Relaxed structures: WS2 on antimonene

In the stack, the two sheets are strained by up to about 3% to share a cell.

The stack (S14Sb8W7), relaxed in r2SCAN+rVV10:
29
Lattice="8.2703 0 0 -4.1352 7.1623 0 0 0 22.3811" pbc="T T F"
Sb 0 0.001 7.012
Sb -2.067 3.582 7.011
Sb 2.067 3.582 7.008
Sb 0 7.161 7.011
Sb 0.002 2.39 8.622
Sb 4.132 2.386 8.615
Sb -2.068 5.969 8.623
Sb 2.068 5.967 8.623
S 2.083 0.513 12.235
S -0.874 1.532 12.239
S 4.447 2.558 12.247
S 1.494 3.581 12.233
S -1.462 4.602 12.235
S 3.855 5.627 12.235
S 0.898 6.652 12.237
W 0.31 0.17 13.817
W 5.626 1.193 13.822
W 2.673 2.216 13.819
W -0.281 3.239 13.817
W 5.037 4.263 13.82
W 2.082 5.287 13.817
W -0.872 6.309 13.817
S 2.082 0.511 15.398
S -0.871 1.533 15.399
S 4.444 2.557 15.401
S 1.492 3.581 15.397
S -1.462 4.605 15.397
S 3.855 5.627 15.398
S 0.9 6.65 15.398
